Relaxed surfaces of Ga2AsP (R3m)

Miller indices refer to the conventional cell with roughly a = 3.9 Å, c = 19.3 Å. A slab's termination, or an adsorbate's site, needn't be the most stable one. Unless it was free, the lattice is the bulk crystal's, which may come from another functional.

A (11-20) slab (7 As, 14 Ga and 7 P atoms), relaxed in r2SCAN+rVV10:
28
Lattice="6.7846 0 0 2.2615 6.4002 0 0 0 25.6913" pbc="T T F"
As 4.611 5.592 6.641
P 6.831 2.405 6.857
Ga 0.263 0.155 7.348
Ga 4.772 3.315 7.446
Ga 5.568 6.342 8.795
Ga 7.845 3.055 8.899
As 7.842 5.498 8.914
P 3.316 2.299 8.967
As 4.478 5.515 10.843
P 6.732 2.317 10.89
Ga 4.468 3.063 10.919
Ga 8.988 6.361 10.891
P 3.323 2.305 12.846
Ga 7.85 3.06 12.846
As 7.855 5.502 12.846
Ga 5.586 6.348 12.846
P 6.732 2.317 14.802
Ga 4.468 3.063 14.772
As 4.478 5.515 14.849
Ga 8.988 6.361 14.8
P 3.316 2.299 16.725
Ga 7.845 3.055 16.793
As 7.842 5.498 16.777
Ga 5.568 6.342 16.897
Ga 4.772 3.315 18.246
Ga 0.263 0.155 18.344
P 6.831 2.405 18.835
As 4.611 5.592 19.05

A (01-18) slab (7 As, 14 Ga and 7 P atoms), relaxed in r2SCAN+rVV10 with the first 12 atoms held:
28
Lattice="3.9171 0 0 0 11.0813 0 0 0 25.7715" pbc="T T F"
As 1.959 4.132 10.923
P 1.959 9.676 10.927
Ga 0 11.034 10.889
Ga 0 5.547 10.964
Ga 1.959 8.264 12.848
As 0 1.363 12.882
Ga 1.959 2.777 12.924
P 0 6.906 12.886
P 1.959 4.137 14.846
Ga 0 5.495 14.807
As 1.959 9.675 14.842
Ga 0 0.008 14.883
As 1.959 9.571 6.723
P 1.959 3.941 6.873
Ga 0 10.764 7.412
Ga 0 5.068 7.457
Ga 1.959 2.719 8.902
Ga 1.959 8.4 8.905
P 0 1.377 8.994
As 0 6.956 8.957
P 0 1.436 16.76
Ga 1.959 2.782 16.821
As 0 6.904 16.83
Ga 1.959 8.345 16.916
Ga 0 10.751 18.272
Ga 0 5.084 18.401
P 1.959 9.648 18.892
As 1.959 3.865 19.048

A (11-26) slab (7 As, 14 Ga and 7 P atoms), relaxed in r2SCAN+rVV10 with the first 12 atoms held:
28
Lattice="6.7846 0 0 2.2615 7.5038 0 0 0 24.4071" pbc="T T F"
As 4.523 0.643 10.311
P 5.654 4.399 10.313
Ga 3.392 5.042 10.707
Ga 2.262 1.369 10.755
P 2.262 3.377 11.984
As 3.392 7.125 11.982
Ga 5.654 0.346 12.426
Ga 6.785 4.019 12.377
P 5.654 2.354 13.655
As 6.785 6.102 13.652
Ga 3.392 2.997 14.048
Ga 4.523 6.828 14.096
As 4.863 3.47 6.76
P 5.488 5.777 6.897
Ga 2.688 3.415 7.741
Ga 3.704 6.87 7.813
As 1.169 1.678 8.513
P 2.111 5.443 8.69
Ga 5.584 2.476 8.979
Ga 6.614 6.059 9.012
P 2.192 1.382 15.268
As 3.386 5.056 15.329
Ga 6.687 2.036 15.812
Ga 7.931 5.817 15.907
Ga 3.531 0.263 16.84
Ga 5.141 5.373 16.976
P 5.781 0.334 17.132
As 7.01 3.967 17.281

A (01-15) slab (6 As, 12 Ga and 6 P atoms), relaxed in r2SCAN+rVV10 with the first 8 atoms held:
24
Lattice="3.9171 0 0 1.9585 8.5398 0 0 0 28.2106" pbc="T T F"
Ga 1.959 4.048 12.055
As 3.917 2.661 12.339
Ga 3.917 7.125 13.265
P 1.959 5.812 13.613
Ga 3.917 1.802 14.597
As 1.959 0.416 14.881
Ga 1.959 4.879 15.807
P 3.917 3.566 16.156
As 3.917 6.962 6.933
Ga 1.959 8.26 7.358
Ga 1.959 2.99 8.423
P 3.917 1.734 8.517
Ga 3.917 6.346 9.342
As 1.959 4.964 9.758
Ga 3.917 0.8 10.799
P 3.917 8.016 11.019
Ga 3.917 8.037 17.155
As 1.959 6.635 17.481
Ga 3.917 2.728 18.434
P 1.959 1.365 18.592
Ga 1.959 5.711 19.835
As 3.917 4.272 20.282
Ga 3.918 8.491 20.457
P 1.959 7.579 21.307
